Relaxed structures from a DFT study of C on Ga's site at the Ga core of the 30° Shockley partial in GaAs (F-43m)

They can include metastable forms and reference structures, such as a clean host or a free molecule. Learned potentials proposed many of the starting structures, and made any amorphous part.

The defect in the dipole's cell (As288CGa287, charge +1), relaxed in r2SCAN:
576
Lattice="21.4436 -19.6645 0.9696 20.3312 19.6645 -0.8532 0 0 16.0337" pbc="T T T"
As 12.494 9.411 -0.364
Ga 28.728 10.212 -0.285
As 17.195 6.138 -0.186
As 24.149 6.126 -0.153
Ga 19.515 6.946 -0.152
Ga 26.453 6.94 -0.204
As 19.486 9.4 -0.165
As 26.427 9.388 -0.209
Ga 14.822 10.238 -0.246
Ga 21.803 10.21 -0.158
As 14.84 12.709 -0.227
Ga 17.261 3.686 -0.119
Ga 24.215 3.676 -0.099
As 21.802 12.665 -0.122
Ga 17.177 13.503 -0.141
Ga 24.113 13.477 -0.149
As 24.133 15.931 -0.074
As 17.231 15.961 -0.059
Ga 22.034 0.401 0.046
Ga 19.566 16.786 -0.026
As 12.972 -0.459 0.142
Ga 15.218 0.413 0.053
Ga 26.886 -2.841 0.229
Ga 12.991 -2.921 0.288
As 31.665 -3.569 0.39
Ga 10.733 -6.31 0.47
Ga 31.627 -6.062 0.486
As 10.76 -3.901 0.477
As 8.397 -7.018 0.597
Ga 6.099 -2.908 0.722
Ga 34.011 -2.801 0.869
As 6.131 -0.432 0.861
Ga 3.891 0.441 0.968
As 41.163 -0.412 1.083
Ga 38.858 0.422 1.137
As 4.217 2.883 1.206
As 34.157 -0.369 1.319
Ga 6.58 3.685 1.268
As 6.636 6.144 1.368
Ga 34.482 3.764 1.521
As 34.528 6.198 1.541
Ga 8.981 6.931 1.554
Ga 29.931 6.938 1.646
Ga 11.326 10.258 1.612
As 11.428 2.808 1.682
As 32.198 2.971 1.685
As 13.688 6.133 1.719
As 29.907 9.39 1.677
As 9.58 -0.625 1.767
Ga 13.743 3.676 1.796
As 27.629 6.128 1.782
Ga 16.014 6.958 1.8
As 15.993 9.419 1.775
As 22.961 9.391 1.842
Ga 18.321 10.224 1.834
Ga 25.271 10.201 1.805
As 25.263 12.652 1.836
As 30.063 -0.409 1.945
As 18.436 2.86 1.909
As 25.389 2.855 1.902
Ga 20.747 3.674 1.919
Ga 27.681 3.678 1.852
As 20.68 6.126 1.861
Ga 22.992 6.939 1.854
As 18.329 12.682 1.868
Ga 20.652 13.495 1.89
As 23.255 -0.415 2.034
Ga 25.565 0.407 1.986
As 20.695 15.951 1.973
Ga 23.015 16.777 1.956
As 16.286 -0.416 2.113
Ga 11.765 0.393 2.075
Ga 18.585 0.41 2.07
As 18.715 -16.786 2.211
Ga 21.034 -15.957 2.176
As 21.057 -3.681 2.186
Ga 16.414 -2.87 2.215
Ga 23.371 -2.866 2.186
As 21.102 -13.502 2.251
Ga 16.502 -12.664 2.317
Ga 23.425 -12.684 2.261
As 16.506 -10.217 2.335
As 23.451 -10.227 2.288
Ga 18.816 -9.402 2.291
Ga 25.776 -9.413 2.331
As 25.772 -6.955 2.303
As 18.797 -6.95 2.272
Ga 21.11 -6.134 2.254
As 14.121 -3.709 2.306
As 28.06 -3.677 2.278
Ga 30.378 -2.824 2.313
Ga 14.16 -6.164 2.35
Ga 28.096 -6.134 2.375
Ga 9.557 -3.015 2.409
Ga 32.179 0.641 2.41
As 30.449 -10.255 2.48
Ga 11.881 -9.455 2.462
As 11.866 -7.011 2.492
As 32.793 -6.927 2.529
Ga 7.238 -6.211 2.617
As 7.252 -3.765 2.672
Ga 7.486 0.41 2.748
Ga 35.133 -6.145 2.754
As 35.19 -3.688 2.849
Ga 37.542 -2.885 2.939
As 2.8 -0.422 2.97
Ga 0.507 0.423 3.029
As 37.777 -0.433 3.157
Ga 35.507 0.379 3.277
As 7.794 2.824 3.26
As 35.613 2.864 3.469
Ga 10.169 3.585 3.607
As 10.162 6.072 3.591
Ga 33.383 6.994 3.566
As 12.492 9.41 3.645
Ga 31.081 3.842 3.696
As 31.059 6.251 3.68
Ga 12.491 6.933 3.696
Ga 28.751 10.191 3.711
As 14.928 2.854 3.843
As 28.843 2.858 3.839
As 17.187 6.134 3.822
Ga 26.472 6.944 3.797
As 19.485 9.401 3.84
As 26.438 9.393 3.794
Ga 14.823 10.227 3.774
Ga 21.804 10.215 3.848
As 14.841 12.691 3.806
As 21.926 2.854 3.931
Ga 17.253 3.678 3.891
Ga 24.227 3.669 3.906
As 24.167 6.123 3.851
Ga 19.509 6.945 3.855
As 21.811 12.673 3.882
Ga 17.173 13.495 3.881
Ga 24.126 13.489 3.855
As 24.173 15.948 3.928
Ga 22.092 0.405 4.038
Ga 28.912 0.382 3.972
As 17.224 15.951 3.979
Ga 19.553 16.778 3.998
As 19.79 -0.413 4.061
As 26.636 -0.425 4.053
Ga 15.063 0.409 4.086
As 22.172 -16.783 4.174
Ga 17.575 -15.956 4.238
Ga 24.506 -15.955 4.185
As 17.587 -3.687 4.216
As 24.537 -3.692 4.216
Ga 19.89 -2.866 4.182
Ga 26.854 -2.87 4.247
As 12.737 -0.439 4.197
As 17.641 -13.5 4.302
As 24.58 -13.5 4.268
Ga 19.952 -12.68 4.265
Ga 26.914 -12.688 4.331
As 19.968 -10.224 4.292
As 26.95 -10.225 4.349
Ga 22.285 -9.409 4.289
As 15.334 -6.963 4.34
As 22.27 -6.955 4.269
Ga 17.638 -6.139 4.278
Ga 24.59 -6.145 4.292
Ga 12.944 -2.889 4.299
As 13.054 -10.239 4.439
Ga 15.355 -9.41 4.352
As 29.298 -6.935 4.404
As 31.658 -3.583 4.394
Ga 29.284 -9.41 4.457
Ga 10.675 -6.152 4.485
Ga 31.627 -6.068 4.496
As 10.64 -3.671 4.499
As 8.393 -7.019 4.599
Ga 6.165 -2.908 4.722
As 6.397 -0.442 4.818
Ga 34.033 -2.843 4.859
Ga 4.065 0.414 4.938
Ga 32.253 0.643 4.885
As 41.13 -0.422 5.139
Ga 38.844 0.421 5.22
As 4.242 2.87 5.202
As 34.369 -0.432 5.303
Ga 6.593 3.673 5.26
As 6.644 6.135 5.364
Ga 34.508 3.759 5.492
As 34.539 6.196 5.547
As 32.231 2.966 5.647
Ga 8.985 6.927 5.556
Ga 11.325 10.256 5.621
As 11.385 2.784 5.713
As 13.676 6.114 5.73
Ga 29.914 6.983 5.721
As 29.9 9.421 5.719
Ga 13.723 3.65 5.813
Ga 27.674 3.684 5.825
As 27.623 6.136 5.8
Ga 16.007 6.942 5.812
As 15.993 9.404 5.79
As 22.961 9.389 5.846
Ga 18.322 10.213 5.843
Ga 25.271 10.197 5.809
As 25.258 12.646 5.845
As 30.241 -0.357 5.946
As 18.441 2.861 5.912
As 25.383 2.854 5.921
Ga 20.751 3.673 5.922
As 20.683 6.126 5.864
Ga 22.995 6.937 5.853
As 18.337 12.67 5.878
Ga 20.658 13.49 5.896
Ga 18.608 0.411 6.038
As 20.709 15.946 5.977
Ga 23.027 16.78 5.953
As 16.314 -0.42 6.059
As 23.219 -0.42 6.081
Ga 25.512 0.403 6.058
As 18.708 -16.783 6.228
Ga 21.027 -15.954 6.192
As 21.048 -3.684 6.203
Ga 16.419 -2.872 6.209
Ga 23.359 -2.871 6.201
As 21.101 -13.499 6.263
Ga 16.508 -12.662 6.321
Ga 23.422 -12.677 6.272
As 16.508 -10.214 6.349
As 23.451 -10.222 6.297
Ga 18.817 -9.401 6.302
Ga 25.777 -9.409 6.342
As 25.776 -6.95 6.312
As 18.793 -6.95 6.287
Ga 14.167 -6.162 6.346
Ga 21.105 -6.137 6.268
As 14.126 -3.71 6.284
As 28.074 -3.664 6.284
Ga 30.395 -2.791 6.312
Ga 11.626 0.381 6.27
Ga 11.881 -9.446 6.443
As 11.87 -7.006 6.437
Ga 28.103 -6.126 6.379
As 30.449 -10.26 6.487
As 32.786 -6.93 6.542
Ga 7.234 -6.23 6.63
Ga 9.524 -3.015 6.624
As 7.227 -3.786 6.712
Ga 35.123 -6.14 6.779
As 35.161 -3.678 6.889
As 2.85 -0.417 6.921
Ga 7.343 0.429 6.946
Ga 37.512 -2.872 6.964
Ga 0.558 0.421 7.005
As 37.664 -0.411 7.224
As 9.512 -0.62 7.252
As 7.755 2.849 7.288
Ga 35.365 0.461 7.379
As 35.591 2.912 7.494
Ga 10.146 3.601 7.63
As 10.153 6.082 7.603
Ga 33.377 6.996 7.568
Ga 31.095 3.687 7.699
As 31.088 6.147 7.694
Ga 12.488 6.932 7.704
As 12.494 9.406 7.65
Ga 28.73 10.208 7.734
As 14.95 2.852 7.849
As 28.815 2.888 7.846
As 17.195 6.137 7.83
Ga 26.455 6.943 7.806
As 19.488 9.398 7.85
As 26.427 9.39 7.805
Ga 14.825 10.226 7.784
As 14.847 12.692 7.816
Ga 29.05 0.455 7.931
As 21.913 2.853 7.942
Ga 17.262 3.685 7.896
Ga 24.214 3.673 7.913
As 24.152 6.124 7.862
Ga 19.516 6.944 7.862
Ga 21.805 10.209 7.856
As 21.805 12.663 7.892
Ga 17.182 13.494 7.885
Ga 24.116 13.476 7.865
As 24.135 15.93 7.941
As 17.239 15.951 7.975
Ga 19.573 16.78 8.002
As 19.738 -0.413 8.082
As 26.747 -0.409 8.051
Ga 15.219 0.413 8.067
Ga 22.042 0.402 8.064
As 22.19 -16.784 8.174
Ga 24.52 -15.957 8.184
As 17.569 -3.684 8.228
As 24.546 -3.683 8.224
Ga 19.874 -2.865 8.194
Ga 26.863 -2.86 8.248
As 12.972 -0.459 8.157
Ga 17.577 -15.954 8.255
As 17.64 -13.499 8.312
As 24.586 -13.502 8.269
Ga 19.953 -12.679 8.277
Ga 26.921 -12.698 8.333
As 19.972 -10.224 8.302
Ga 22.288 -9.407 8.299
As 22.276 -6.952 8.278
Ga 17.625 -6.137 8.29
Ga 24.596 -6.139 8.3
Ga 12.991 -2.921 8.304
As 13.033 -10.222 8.448
As 26.951 -10.233 8.356
Ga 15.343 -9.41 8.362
As 15.318 -6.959 8.353
As 29.292 -6.94 8.412
As 31.635 -3.584 8.406
Ga 29.283 -9.415 8.464
Ga 10.734 -6.31 8.488
Ga 31.617 -6.069 8.506
As 10.76 -3.9 8.493
As 8.398 -7.021 8.614
Ga 6.101 -2.91 8.736
Ga 33.982 -2.795 8.891
As 6.133 -0.434 8.877
Ga 3.894 0.44 8.986
As 41.186 -0.42 9.132
Ga 38.888 0.412 9.202
As 4.218 2.882 9.223
Ga 6.58 3.684 9.285
As 34.077 -0.347 9.361
As 6.636 6.143 9.386
Ga 34.497 3.762 9.535
As 34.529 6.196 9.556
Ga 8.981 6.928 9.572
Ga 11.329 10.248 9.627
As 11.427 2.807 9.698
As 32.212 2.954 9.748
As 13.689 6.131 9.735
Ga 29.919 6.967 9.699
As 29.901 9.411 9.718
As 9.581 -0.625 9.779
Ga 13.744 3.674 9.812
Ga 27.656 3.701 9.849
As 27.619 6.147 9.804
Ga 16.016 6.95 9.819
As 15.999 9.409 9.799
Ga 25.27 10.203 9.819
As 18.434 2.859 9.925
As 25.375 2.858 9.923
Ga 20.745 3.674 9.934
As 20.679 6.126 9.876
Ga 22.99 6.939 9.867
As 22.961 9.391 9.857
Ga 18.325 10.217 9.852
As 18.338 12.674 9.889
As 25.264 12.653 9.851
Ga 20.659 13.488 9.908
As 30.081 -0.403 10.032
Ga 25.548 0.409 10.033
As 20.706 15.944 9.994
Ga 23.023 16.774 9.975
As 16.284 -0.416 10.129
As 23.244 -0.416 10.07
Ga 11.766 0.393 10.09
Ga 18.583 0.41 10.085
As 18.734 -16.79 10.227
Ga 21.047 -15.957 10.194
As 21.054 -3.681 10.208
Ga 16.414 -2.869 10.233
Ga 23.367 -2.867 10.209
As 21.106 -13.502 10.27
Ga 16.505 -12.666 10.33
Ga 23.428 -12.684 10.279
As 23.451 -10.227 10.306
Ga 18.817 -9.402 10.308
Ga 25.776 -9.415 10.348
As 18.796 -6.95 10.291
As 25.769 -6.956 10.321
Ga 21.109 -6.134 10.274
As 14.121 -3.707 10.324
As 28.047 -3.681 10.295
Ga 30.362 -2.835 10.332
As 16.507 -10.218 10.353
Ga 14.16 -6.161 10.37
Ga 28.093 -6.139 10.387
Ga 9.558 -3.014 10.425
As 30.449 -10.258 10.498
Ga 11.879 -9.447 10.486
As 11.865 -7.004 10.514
As 32.795 -6.939 10.539
Ga 7.238 -6.209 10.632
As 7.253 -3.764 10.687
Ga 32.14 0.674 10.671
Ga 35.125 -6.128 10.781
Ga 7.489 0.41 10.763
As 35.167 -3.655 10.879
Ga 37.532 -2.889 10.96
As 2.817 -0.425 10.995
Ga 0.531 0.421 11.059
As 37.72 -0.434 11.204
Ga 35.438 0.395 11.288
As 7.795 2.824 11.277
As 35.656 2.864 11.46
Ga 10.17 3.584 11.624
As 10.164 6.071 11.609
Ga 33.382 6.985 11.58
Ga 31.065 3.818 11.706
As 31.063 6.23 11.721
Ga 12.493 6.93 11.713
As 12.494 9.407 11.662
Ga 28.742 10.21 11.738
As 28.811 2.895 11.843
As 17.188 6.13 11.841
Ga 26.459 6.954 11.816
As 26.432 9.401 11.814
Ga 14.823 10.228 11.791
As 14.844 12.696 11.818
As 14.928 2.854 11.861
As 21.916 2.855 11.949
Ga 17.253 3.675 11.909
Ga 24.214 3.676 11.923
As 24.157 6.128 11.87
Ga 19.51 6.942 11.873
As 19.488 9.398 11.859
Ga 21.806 10.212 11.866
As 21.815 12.669 11.901
Ga 17.179 13.493 11.896
Ga 24.13 13.486 11.874
As 24.179 15.945 11.947
Ga 28.92 0.438 11.984
As 17.228 15.949 11.99
Ga 19.558 16.776 12.012
As 19.777 -0.416 12.081
As 26.659 -0.412 12.096
Ga 15.06 0.409 12.103
Ga 22.073 0.406 12.06
As 22.182 -16.782 12.195
Ga 17.615 -15.951 12.248
Ga 24.513 -15.953 12.204
As 17.583 -3.691 12.234
As 24.548 -3.682 12.239
Ga 19.885 -2.868 12.202
As 12.735 -0.438 12.214
As 17.645 -13.5 12.316
As 24.584 -13.497 12.287
Ga 19.957 -12.676 12.283
Ga 26.916 -12.686 12.35
As 19.971 -10.222 12.31
Ga 22.289 -9.404 12.308
As 22.276 -6.949 12.288
Ga 17.635 -6.143 12.297
Ga 24.598 -6.136 12.313
Ga 12.943 -2.887 12.317
Ga 26.868 -2.856 12.27
As 26.95 -10.223 12.366
Ga 15.352 -9.417 12.37
As 15.332 -6.968 12.359
As 29.295 -6.936 12.418
As 31.64 -3.626 12.38
As 13.051 -10.247 12.458
Ga 29.282 -9.412 12.475
Ga 10.674 -6.147 12.505
Ga 31.628 -6.107 12.509
As 10.639 -3.667 12.517
As 8.389 -7.005 12.622
Ga 6.169 -2.907 12.74
Ga 33.937 -2.769 12.844
As 6.407 -0.442 12.836
C 32.229 0.702 12.889
Ga 4.08 0.414 12.957
As 41.125 -0.423 13.152
Ga 38.838 0.425 13.229
As 4.247 2.872 13.221
As 33.999 -0.241 13.266
Ga 6.596 3.674 13.278
As 6.647 6.138 13.382
As 32.241 2.674 13.531
Ga 34.51 3.667 13.47
As 34.502 6.126 13.554
Ga 8.988 6.929 13.573
Ga 11.331 10.254 13.639
As 11.385 2.784 13.73
As 13.677 6.115 13.749
Ga 29.907 6.988 13.737
As 29.896 9.425 13.735
As 30.518 -0.2 13.786
Ga 13.724 3.65 13.831
Ga 27.653 3.7 13.84
As 27.613 6.147 13.816
Ga 16.007 6.941 13.828
As 15.995 9.403 13.803
Ga 25.268 10.198 13.831
As 18.439 2.859 13.932
As 25.369 2.858 13.935
Ga 20.748 3.674 13.943
As 20.68 6.126 13.884
Ga 22.991 6.939 13.874
As 22.959 9.39 13.867
Ga 18.323 10.213 13.86
As 25.257 12.647 13.867
As 18.339 12.67 13.894
Ga 20.661 13.489 13.912
As 20.711 15.945 13.992
Ga 23.029 16.78 13.969
As 16.308 -0.421 14.077
As 23.206 -0.421 14.095
Ga 18.6 0.41 14.057
Ga 25.494 0.408 14.076
As 18.72 -16.78 14.248
Ga 21.039 -15.948 14.211
As 21.047 -3.688 14.221
Ga 16.415 -2.874 14.226
Ga 23.359 -2.871 14.221
As 21.107 -13.492 14.28
Ga 16.483 -12.701 14.334
Ga 23.43 -12.666 14.289
As 23.464 -10.206 14.314
Ga 18.806 -9.417 14.319
As 18.788 -6.961 14.304
As 25.807 -6.915 14.329
Ga 21.101 -6.142 14.286
As 14.123 -3.712 14.302
As 28.144 -3.58 14.299
Ga 30.51 -2.718 14.308
Ga 11.626 0.382 14.289
As 16.493 -10.244 14.364
Ga 25.794 -9.385 14.359
Ga 14.165 -6.165 14.363
Ga 28.145 -6.074 14.396
As 30.453 -10.257 14.504
Ga 11.879 -9.449 14.46
As 11.868 -7.009 14.454
As 32.791 -6.931 14.557
Ga 9.524 -3.013 14.643
Ga 7.231 -6.222 14.652
As 7.226 -3.78 14.733
Ga 35.116 -6.1 14.765
As 35.143 -3.616 14.854
As 2.854 -0.417 14.933
Ga 37.506 -2.857 14.958
Ga 0.563 0.423 15.011
Ga 7.346 0.43 14.966
As 37.578 -0.392 15.178
As 9.514 -0.618 15.274
Ga 35.263 0.499 15.349
As 7.756 2.85 15.306
As 35.585 2.928 15.51
Ga 10.148 3.603 15.647
As 10.155 6.083 15.62
Ga 33.375 6.971 15.577
Ga 31.116 3.594 15.656
As 31.102 6.081 15.653
Ga 12.489 6.935 15.723
As 28.811 2.892 15.841
Ga 29.124 0.475 15.884
As 14.95 2.853 15.868
As 26.788 -0.395 16.015
As 21.914 2.853 15.961
As 19.732 -0.415 16.098
As 22.191 -16.782 16.194
Ga 24.522 -15.954 16.201
As 17.566 -3.688 16.244
As 24.565 -3.673 16.236
Ga 19.871 -2.867 16.21
Ga 17.578 -15.948 16.267
As 17.635 -13.497 16.329
As 24.589 -13.498 16.286
Ga 19.951 -12.676 16.291
Ga 26.924 -12.693 16.349
As 19.973 -10.222 16.317
Ga 22.291 -9.402 16.315
As 22.284 -6.947 16.293
Ga 17.622 -6.142 16.305
Ga 24.606 -6.129 16.315
As 26.956 -10.225 16.372
Ga 15.338 -9.421 16.375
As 15.315 -6.968 16.367
As 29.302 -6.925 16.431
As 13.031 -10.242 16.458
Ga 29.287 -9.406 16.479
